Relaxed structures from a DFT study of a free-standing (001) film of 8 cation layers cut from monoclinic (P21/c) ZrO2; with 2 × (O replaced by 2 F) on each face per 27 Å² cell

They can include metastable forms, forms that only their symmetry keeps from distorting, and reference structures, such as a clean host or a free molecule. Many lattices were held, and may come from another functional. Learned potentials proposed many of the starting structures, and made any amorphous part.

A film (8 F, 28 O and 16 Zr atoms), relaxed in r2SCAN+rVV10:
52
Lattice="5.1297 0 0 0 5.2336 0 0 0 36.3" pbc="T T F"
F 2.31 0.439 6.99
F 4.622 1.363 7.944
F 4.164 3.89 7.863
Zr 3.022 0.258 8.732
F 1.181 4.565 9.072
Zr 0.073 2.799 9.325
O 1.9 1.899 9.425
O 3.642 4.012 10.283
O 4.169 1.297 10.421
O 0.752 3.331 11.304
Zr 2.577 2.418 11.442
Zr 4.802 5.026 11.859
O 1.474 0.759 12.041
O 3.228 3.871 12.868
O 3.74 1.351 13.03
O 0.378 4.457 13.833
Zr 2.166 0.209 14.034
Zr 4.396 2.83 14.455
O 1.047 1.829 14.66
O 2.821 3.974 15.457
O 3.327 1.264 15.639
O 5.108 3.413 16.421
Zr 1.755 2.405 16.637
Zr 3.98 5.02 17.059
O 0.626 0.798 17.274
O 2.407 3.878 18.057
O 2.914 1.354 18.244
O 4.695 4.434 19.027
Zr 1.341 0.211 19.243
Zr 3.566 2.827 19.663
O 0.213 1.818 19.88
O 1.994 3.968 20.662
O 2.501 1.258 20.844
O 4.274 3.403 21.641
Zr 0.925 2.401 21.846
Zr 3.156 5.023 22.268
O 4.943 0.774 22.468
O 1.581 3.881 23.271
O 2.093 1.361 23.433
O 3.846 4.473 24.26
Zr 0.519 0.207 24.442
Zr 2.744 2.814 24.858
O 4.569 1.901 24.997
O 1.152 3.935 25.879
O 1.679 1.22 26.017
O 3.42 3.334 26.874
Zr 0.118 2.434 26.975
F 4.139 0.669 27.232
Zr 2.298 4.974 27.568
F 1.16 1.346 28.437
F 0.695 3.872 28.355
F 3.01 4.789 29.31
